Relaxed structures from a DFT study of N at the coincidence interface of Cu(111) with Ti-terminated TiN(111)

They can include metastable forms and reference structures, such as a clean host or a free molecule. Learned potentials proposed many of the starting structures, and made any amorphous part.

A slab (Cu84N28Ti36, net moment 4.8 μB), relaxed in r2SCAN with the first 30 atoms held:
148
Lattice="7.5849 4.3791 0 -7.5849 4.3791 0 0 0 34.93" pbc="T T F"
N -1.696 2.94 12.618
N 3.361 2.94 12.618
N 0.833 7.319 12.618
N 0.833 1.48 12.66
N -4.224 4.399 12.66
N 0.833 4.399 12.66
N 5.889 4.399 12.66
N -1.696 5.859 12.66
N 3.361 5.859 12.66
Ti -2.523 1.507 13.802
Ti 2.534 1.507 13.802
Ti -0.041 2.94 13.802
Ti 5.015 2.94 13.802
Ti -2.523 4.372 13.802
Ti 2.534 4.372 13.802
Ti 0.006 5.886 13.802
Ti 2.487 7.319 13.802
Ti 0.006 8.751 13.802
Cu -1.696 2.94 16.009
Cu 3.361 2.94 16.009
Cu 0.833 7.319 16.009
Cu -0.502 0.866 16.082
Cu -4.089 2.943 16.082
Cu 0.968 2.943 16.082
Cu -5.553 5.011 16.082
Cu -0.496 5.011 16.082
Cu 4.561 5.011 16.082
Cu -3.03 5.244 16.082
Cu 2.026 5.245 16.082
Cu -1.56 7.322 16.082
N -0.852 1.477 5.322
Ti -0.053 0.095 6.421
Ti -2.452 1.481 6.421
Ti -0.054 2.865 6.421
Ti 2.517 1.48 6.521
Ti -5.062 2.948 6.505
Ti 5.047 2.94 6.521
Ti -2.537 4.396 6.521
Ti 2.523 4.39 6.504
Ti -0.02 5.859 6.504
N -3.381 5.859 7.648
N 1.676 5.859 7.643
N -3.38 2.94 7.653
N 1.675 2.938 7.651
N -5.909 4.4 7.652
N -0.854 4.399 7.652
N 4.205 4.399 7.651
N -0.854 7.319 7.652
N -0.853 1.48 7.79
Ti 0.856 1.48 8.888
Ti 3.364 2.933 8.879
Ti -1.707 2.96 8.892
Ti -4.22 4.406 8.876
Ti 0.829 4.391 8.855
Ti 5.878 4.379 8.888
Ti -1.703 5.859 8.876
Ti 3.37 5.859 8.855
Ti 0.828 7.326 8.859
N -5.068 2.939 10.143
N 2.518 4.4 10.143
N -0.009 5.859 10.143
N -0.008 0.017 10.154
N -2.542 1.48 10.154
N 2.519 1.48 10.159
N -0.009 2.943 10.154
N 5.045 2.939 10.159
N -2.538 4.399 10.159
Ti -0.851 1.476 11.422
Ti -3.388 2.938 11.425
Ti 1.67 2.942 11.425
Ti -5.907 4.402 11.425
Ti -0.848 4.405 11.426
Ti 4.204 4.405 11.425
Ti -3.379 5.855 11.423
Ti 1.678 5.855 11.418
Ti -0.856 7.318 11.425
Cu -2.936 2.189 18.154
Cu -0.421 2.24 18.154
Cu 2.12 2.189 18.154
Cu -6.779 4.392 18.155
Cu -4.222 4.4 18.158
Cu -1.723 4.392 18.155
Cu 0.835 4.4 18.158
Cu 3.334 4.392 18.154
Cu 5.891 4.4 18.158
Cu -2.949 6.619 18.154
Cu -0.408 6.568 18.154
Cu 2.108 6.619 18.154
Cu -1.688 1.481 20.222
Cu 0.836 1.479 20.215
Cu -5.488 3.675 20.222
Cu -2.962 3.666 20.223
Cu -0.431 3.675 20.222
Cu 2.095 3.666 20.223
Cu 4.625 3.675 20.222
Cu -4.216 5.861 20.222
Cu -1.693 5.859 20.215
Cu 0.84 5.861 20.222
Cu 3.364 5.859 20.215
Cu -0.433 8.045 20.223
Cu -0.429 0.75 22.286
Cu -4.223 2.939 22.286
Cu -1.694 2.94 22.285
Cu 0.834 2.939 22.286
Cu 3.363 2.94 22.285
Cu -5.487 5.131 22.285
Cu -2.957 5.13 22.286
Cu -0.43 5.131 22.285
Cu 2.1 5.13 22.286
Cu 4.627 5.13 22.285
Cu -1.695 7.318 22.286
Cu 0.834 7.319 22.286
Cu -2.956 2.212 24.351
Cu -0.427 2.211 24.352
Cu 2.101 2.212 24.351
Cu -6.748 4.401 24.351
Cu -4.22 4.401 24.351
Cu -1.692 4.401 24.351
Cu 0.836 4.401 24.351
Cu 3.365 4.401 24.351
Cu 5.893 4.401 24.351
Cu -2.956 6.59 24.352
Cu -0.427 6.591 24.351
Cu 2.101 6.59 24.352
Cu -1.689 1.484 26.411
Cu 0.84 1.483 26.41
Cu -5.481 3.673 26.411
Cu -2.953 3.673 26.411
Cu -0.424 3.673 26.411
Cu 2.104 3.673 26.411
Cu 4.632 3.672 26.411
Cu -4.217 5.863 26.411
Cu -1.688 5.862 26.41
Cu 0.84 5.863 26.411
Cu 3.368 5.862 26.41
Cu -0.425 8.052 26.411
Cu -0.425 0.753 28.452
Cu -4.218 2.942 28.452
Cu -1.689 2.943 28.453
Cu 0.839 2.942 28.452
Cu 3.367 2.943 28.453
Cu -5.481 5.132 28.452
Cu -2.953 5.132 28.452
Cu -0.425 5.132 28.452
Cu 2.103 5.132 28.452
Cu 4.632 5.132 28.452
Cu -1.689 7.322 28.452
Cu 0.839 7.322 28.453

A slab (Cu84N28Ti36, net moment 5.6 μB), relaxed in r2SCAN with the first 30 atoms held:
148
Lattice="7.5849 4.3791 0 -7.5849 4.3791 0 0 0 34.93" pbc="T T F"
N -1.696 2.94 12.618
N 3.361 2.94 12.618
N 0.833 7.319 12.618
N 0.833 1.48 12.66
N -4.224 4.399 12.66
N 0.833 4.399 12.66
N 5.889 4.399 12.66
N -1.696 5.859 12.66
N 3.361 5.859 12.66
Ti -2.523 1.507 13.802
Ti 2.534 1.507 13.802
Ti -0.041 2.94 13.802
Ti 5.015 2.94 13.802
Ti -2.523 4.372 13.802
Ti 2.534 4.372 13.802
Ti 0.006 5.886 13.802
Ti 2.487 7.319 13.802
Ti 0.006 8.751 13.802
Cu -1.696 2.94 16.009
Cu 3.361 2.94 16.009
Cu 0.833 7.319 16.009
Cu -0.502 0.866 16.082
Cu -4.089 2.943 16.082
Cu 0.968 2.943 16.082
Cu -5.553 5.011 16.082
Cu -0.496 5.011 16.082
Cu 4.561 5.011 16.082
Cu -3.03 5.244 16.082
Cu 2.026 5.245 16.082
Cu -1.56 7.322 16.082
Ti -0.01 0.02 6.503
Ti -2.538 1.48 6.502
Ti 2.518 1.48 6.502
Ti -5.067 2.94 6.502
Ti -0.01 2.939 6.502
Ti 5.046 2.94 6.502
Ti -2.538 4.399 6.503
Ti 2.518 4.399 6.502
Ti -0.01 5.859 6.502
N -0.853 1.48 7.656
N -3.381 2.94 7.656
N 1.676 2.94 7.656
N -5.909 4.399 7.656
N -0.853 4.399 7.656
N 4.204 4.399 7.656
N -3.381 5.859 7.656
N 1.676 5.859 7.656
N -0.853 7.319 7.656
Ti 0.833 1.48 8.877
Ti -1.696 2.939 8.881
Ti 3.361 2.939 8.881
Ti -4.224 4.399 8.877
Ti 0.833 4.399 8.877
Ti 5.889 4.399 8.877
Ti -1.695 5.859 8.877
Ti 3.361 5.859 8.877
Ti 0.833 7.319 8.881
N -0.01 0.02 10.15
N -2.538 1.48 10.15
N 2.519 1.48 10.15
N -5.067 2.94 10.15
N -0.011 2.94 10.15
N 5.046 2.94 10.15
N -2.538 4.399 10.15
N 2.518 4.399 10.15
N -0.01 5.86 10.15
Ti -0.85 1.476 11.424
Ti -3.386 2.939 11.424
Ti 1.67 2.939 11.424
Ti -5.908 4.404 11.424
Ti -0.851 4.404 11.424
Ti 4.206 4.404 11.424
Ti -3.378 5.855 11.424
Ti 1.678 5.855 11.424
Ti -0.858 7.319 11.424
Cu -2.936 2.19 18.152
Cu -0.422 2.239 18.155
Cu 2.121 2.188 18.155
Cu -6.78 4.391 18.151
Cu -4.222 4.401 18.161
Cu -1.724 4.392 18.155
Cu 0.834 4.401 18.158
Cu 3.335 4.393 18.155
Cu 5.891 4.401 18.161
Cu -2.95 6.62 18.151
Cu -0.409 6.569 18.155
Cu 2.107 6.62 18.155
Cu -1.69 1.482 20.224
Cu 0.835 1.48 20.214
Cu -5.489 3.676 20.224
Cu -2.962 3.665 20.224
Cu -0.433 3.675 20.22
Cu 2.096 3.666 20.221
Cu 4.625 3.673 20.224
Cu -4.215 5.862 20.224
Cu -1.693 5.859 20.214
Cu 0.84 5.862 20.22
Cu 3.364 5.859 20.213
Cu -0.432 8.047 20.224
Cu -0.429 0.756 22.287
Cu -4.226 2.939 22.286
Cu -1.693 2.942 22.288
Cu 0.835 2.941 22.282
Cu 3.363 2.942 22.287
Cu -5.484 5.136 22.285
Cu -2.953 5.128 22.287
Cu -0.428 5.132 22.282
Cu 2.1 5.131 22.282
Cu 4.624 5.129 22.285
Cu -1.689 7.319 22.286
Cu 0.835 7.321 22.287
Cu -2.96 2.21 24.348
Cu -6.749 4.407 24.347
Cu -4.221 4.402 24.349
Cu 0.836 4.402 24.35
Cu 5.893 4.401 24.349
Cu -2.951 6.588 24.347
Cu -0.424 2.217 24.355
Cu 2.098 2.217 24.354
Cu -1.686 4.402 24.354
Cu 3.359 4.401 24.354
Cu -0.425 6.587 24.354
Cu 2.098 6.586 24.355
Cu -1.681 1.489 26.396
Cu 0.84 1.489 26.421
Cu -5.482 3.662 26.395
Cu -2.945 3.678 26.395
Cu -0.416 3.678 26.428
Cu 2.094 3.678 26.429
Cu 4.622 3.678 26.395
Cu -4.225 5.867 26.395
Cu -1.684 5.861 26.421
Cu 0.838 5.853 26.429
Cu 3.361 5.859 26.421
Cu -0.426 8.045 26.395
Cu -0.429 0.728 28.433
Cu -1.707 2.934 28.438
Cu 3.386 2.933 28.437
Cu -4.197 2.961 28.432
Cu -5.476 5.106 28.432
Cu -2.978 5.143 28.433
Cu 4.657 5.143 28.432
Cu -1.71 7.341 28.432
Cu 0.839 7.345 28.437
Cu 0.842 2.852 28.546
Cu -0.503 5.181 28.545
Cu 2.178 5.176 28.548
N 0.835 4.401 29.497

A slab (Cu84N28Ti36, net moment 5.6 μB), relaxed in r2SCAN with the first 30 atoms held:
148
Lattice="7.5849 4.3791 0 -7.5849 4.3791 0 0 0 34.93" pbc="T T F"
N -1.696 2.94 12.618
N 3.361 2.94 12.618
N 0.833 7.319 12.618
N 0.833 1.48 12.66
N -4.224 4.399 12.66
N 0.833 4.399 12.66
N 5.889 4.399 12.66
N -1.696 5.859 12.66
N 3.361 5.859 12.66
Ti -2.523 1.507 13.802
Ti 2.534 1.507 13.802
Ti -0.041 2.94 13.802
Ti 5.015 2.94 13.802
Ti -2.523 4.372 13.802
Ti 2.534 4.372 13.802
Ti 0.006 5.886 13.802
Ti 2.487 7.319 13.802
Ti 0.006 8.751 13.802
Cu -1.696 2.94 16.009
Cu 3.361 2.94 16.009
Cu 0.833 7.319 16.009
Cu -0.502 0.866 16.082
Cu -4.089 2.943 16.082
Cu 0.968 2.943 16.082
Cu -5.553 5.011 16.082
Cu -0.496 5.011 16.082
Cu 4.561 5.011 16.082
Cu -3.03 5.244 16.082
Cu 2.026 5.245 16.082
Cu -1.56 7.322 16.082
Ti -0.01 0.019 6.502
Ti -2.538 1.48 6.502
Ti 2.519 1.48 6.502
Ti -5.067 2.939 6.502
Ti -0.01 2.939 6.502
Ti 5.046 2.939 6.502
Ti -2.538 4.399 6.502
Ti 2.519 4.399 6.502
Ti -0.01 5.859 6.502
N -0.853 1.48 7.656
N -3.381 2.939 7.656
N 1.676 2.939 7.656
N -5.909 4.399 7.656
N -0.853 4.399 7.656
N 4.204 4.399 7.656
N -3.381 5.859 7.656
N 1.676 5.859 7.656
N -0.853 7.318 7.656
Ti 0.833 1.479 8.877
Ti -1.695 2.939 8.881
Ti 3.361 2.939 8.881
Ti -4.224 4.399 8.877
Ti 0.833 4.399 8.877
Ti 5.89 4.399 8.877
Ti -1.695 5.859 8.877
Ti 3.361 5.859 8.877
Ti 0.833 7.318 8.881
N -0.01 0.019 10.15
N -2.538 1.48 10.15
N 2.519 1.48 10.15
N -5.067 2.939 10.15
N -0.011 2.939 10.15
N 5.046 2.939 10.15
N -2.538 4.399 10.15
N 2.519 4.399 10.15
N -0.01 5.859 10.15
Ti -0.85 1.476 11.425
Ti -3.386 2.94 11.424
Ti 1.67 2.94 11.424
Ti -5.907 4.404 11.424
Ti -0.85 4.404 11.424
Ti 4.206 4.404 11.424
Ti -3.379 5.855 11.424
Ti 1.678 5.855 11.424
Ti -0.858 7.319 11.425
Cu -2.936 2.189 18.155
Cu -0.42 2.24 18.155
Cu 2.122 2.188 18.153
Cu -6.779 4.392 18.155
Cu -4.221 4.399 18.158
Cu -1.722 4.391 18.155
Cu 0.835 4.401 18.157
Cu 3.334 4.391 18.154
Cu 5.892 4.4 18.159
Cu -2.948 6.618 18.154
Cu -0.408 6.569 18.154
Cu 2.108 6.619 18.154
Cu -1.687 1.481 20.223
Cu 0.837 1.479 20.213
Cu -5.487 3.674 20.225
Cu -2.96 3.665 20.224
Cu -0.43 3.675 20.221
Cu 2.096 3.665 20.223
Cu 4.626 3.674 20.22
Cu -4.216 5.86 20.22
Cu -1.692 5.858 20.218
Cu 0.841 5.859 20.22
Cu 3.365 5.858 20.213
Cu -0.432 8.044 20.224
Cu -0.424 0.752 22.284
Cu -4.219 2.937 22.284
Cu -1.689 2.941 22.284
Cu 0.837 2.94 22.286
Cu 3.365 2.941 22.286
Cu -5.484 5.134 22.288
Cu -2.955 5.13 22.284
Cu -0.424 5.129 22.288
Cu 2.103 5.129 22.286
Cu 4.627 5.129 22.286
Cu -1.693 7.32 22.284
Cu 0.837 7.318 22.284
Cu -2.956 2.211 24.348
Cu -6.746 4.401 24.348
Cu -4.218 4.403 24.346
Cu -1.688 4.399 24.348
Cu 5.894 4.399 24.347
Cu -2.954 6.59 24.349
Cu -0.423 6.589 24.347
Cu 2.103 6.589 24.349
Cu -0.425 2.211 24.351
Cu 2.103 2.214 24.36
Cu 0.842 4.399 24.359
Cu 3.364 4.399 24.361
Cu -1.698 1.476 26.4
Cu 0.835 1.491 26.417
Cu -5.479 3.683 26.399
Cu -2.951 3.671 26.39
Cu -0.417 3.661 26.417
Cu 2.106 3.672 26.438
Cu 4.629 3.661 26.417
Cu -4.208 5.87 26.416
Cu -1.676 5.855 26.398
Cu 0.853 5.863 26.416
Cu 3.359 5.861 26.416
Cu -0.423 8.052 26.39
Cu -0.452 0.735 28.429
Cu -1.716 2.924 28.43
Cu -4.214 2.977 28.43
Cu -5.477 5.12 28.442
Cu -2.918 5.112 28.429
Cu -0.431 5.137 28.442
Cu 4.643 5.136 28.444
Cu -1.655 7.303 28.429
Cu 0.841 7.358 28.429
Cu 0.755 2.891 28.564
Cu 3.465 2.883 28.562
Cu 2.103 5.241 28.561
N 2.115 3.675 29.48

A slab (Cu83N28Ti36, net moment 5.6 μB), relaxed in r2SCAN with the first 30 atoms held:
147
Lattice="7.5849 4.3791 0 -7.5849 4.3791 0 0 0 34.93" pbc="T T F"
N -1.696 2.94 12.618
N 3.361 2.94 12.618
N 0.833 7.319 12.618
N 0.833 1.48 12.66
N -4.224 4.399 12.66
N 0.833 4.399 12.66
N 5.889 4.399 12.66
N -1.696 5.859 12.66
N 3.361 5.859 12.66
Ti -2.523 1.507 13.802
Ti 2.534 1.507 13.802
Ti -0.041 2.94 13.802
Ti 5.015 2.94 13.802
Ti -2.523 4.372 13.802
Ti 2.534 4.372 13.802
Ti 0.006 5.886 13.802
Ti 2.487 7.319 13.802
Ti 0.006 8.751 13.802
Cu -1.696 2.94 16.009
Cu 3.361 2.94 16.009
Cu 0.833 7.319 16.009
Cu -0.502 0.866 16.082
Cu -4.089 2.943 16.082
Cu 0.968 2.943 16.082
Cu -5.553 5.011 16.082
Cu -0.496 5.011 16.082
Cu 4.561 5.011 16.082
Cu -3.03 5.244 16.082
Cu 2.026 5.245 16.082
Cu -1.56 7.322 16.082
Ti -0.01 0.02 6.502
Ti -2.538 1.48 6.502
Ti 2.519 1.48 6.502
Ti -5.067 2.939 6.502
Ti -0.01 2.939 6.502
Ti 5.046 2.939 6.502
Ti -2.538 4.399 6.502
Ti 2.519 4.399 6.502
Ti -0.01 5.859 6.502
N -0.853 1.48 7.655
N -3.381 2.939 7.655
N 1.676 2.939 7.655
N -5.909 4.399 7.655
N -0.853 4.399 7.655
N 4.204 4.399 7.655
N -3.381 5.859 7.655
N 1.676 5.859 7.655
N -0.853 7.318 7.655
Ti 0.833 1.479 8.877
Ti -1.695 2.939 8.881
Ti 3.361 2.939 8.881
Ti -4.224 4.399 8.877
Ti 0.833 4.399 8.877
Ti 5.89 4.399 8.877
Ti -1.695 5.859 8.877
Ti 3.361 5.859 8.877
Ti 0.833 7.318 8.881
N -0.01 0.019 10.149
N -2.538 1.48 10.149
N 2.519 1.48 10.149
N -5.067 2.939 10.149
N -0.011 2.94 10.149
N 5.046 2.939 10.149
N -2.538 4.399 10.149
N 2.519 4.399 10.149
N -0.01 5.859 10.149
Ti -0.851 1.476 11.424
Ti -3.386 2.94 11.424
Ti 1.671 2.94 11.424
Ti -5.907 4.404 11.424
Ti -0.85 4.404 11.424
Ti 4.206 4.404 11.424
Ti -3.379 5.855 11.424
Ti 1.678 5.855 11.424
Ti -0.858 7.319 11.424
Cu -2.937 2.19 18.153
Cu -0.422 2.239 18.154
Cu 2.12 2.189 18.156
Cu -6.78 4.392 18.154
Cu -4.223 4.402 18.157
Cu -1.724 4.392 18.152
Cu 0.835 4.4 18.159
Cu 3.335 4.393 18.157
Cu 5.89 4.4 18.158
Cu -2.951 6.62 18.155
Cu -0.409 6.569 18.153
Cu 2.107 6.621 18.154
Cu -1.69 1.48 20.221
Cu 0.833 1.479 20.215
Cu -5.489 3.679 20.223
Cu -2.962 3.668 20.22
Cu -0.432 3.674 20.218
Cu 2.098 3.666 20.224
Cu 4.625 3.674 20.227
Cu -4.218 5.861 20.227
Cu -1.694 5.858 20.213
Cu 0.842 5.861 20.217
Cu 3.366 5.862 20.216
Cu -0.435 8.044 20.222
Cu -0.431 0.746 22.283
Cu -4.221 2.946 22.284
Cu -1.693 2.941 22.276
Cu 0.84 2.94 22.279
Cu 3.366 2.942 22.301
Cu -5.488 5.138 22.296
Cu -2.958 5.134 22.285
Cu -0.423 5.132 22.276
Cu 2.107 5.131 22.284
Cu 4.624 5.128 22.291
Cu -1.695 7.314 22.289
Cu 0.837 7.319 22.28
Cu -2.955 2.212 24.342
Cu -0.424 2.201 24.324
Cu -6.75 4.398 24.346
Cu -1.69 4.41 24.327
Cu 0.844 4.403 24.342
Cu -0.426 6.588 24.349
Cu 2.11 6.597 24.341
Cu 2.101 2.228 24.382
Cu -4.222 4.416 24.352
Cu 3.35 4.393 24.39
Cu 5.879 4.39 24.352
Cu -2.949 6.586 24.376
Cu -0.454 3.635 26.335
Cu -1.683 1.467 26.383
Cu 0.828 1.471 26.405
Cu -5.473 3.687 26.406
Cu -2.94 3.698 26.381
Cu 4.604 3.656 26.442
Cu -1.635 5.843 26.449
Cu -4.214 5.876 26.433
Cu 0.855 5.894 26.378
Cu 3.387 5.885 26.405
Cu -0.431 8.047 26.405
Cu 2.013 3.683 26.504
Cu -0.423 0.725 28.413
Cu -1.706 2.927 28.384
N 1.473 3.718 28.43
Cu -0.149 4.858 28.431
Cu -5.47 5.124 28.437
Cu -2.884 5.183 28.448
Cu 0.846 7.346 28.438
Cu 3.27 2.969 28.528
Cu -4.155 3.053 28.45
Cu 4.698 5.14 28.457
Cu 2.281 5.367 28.549
Cu -1.676 7.292 28.457
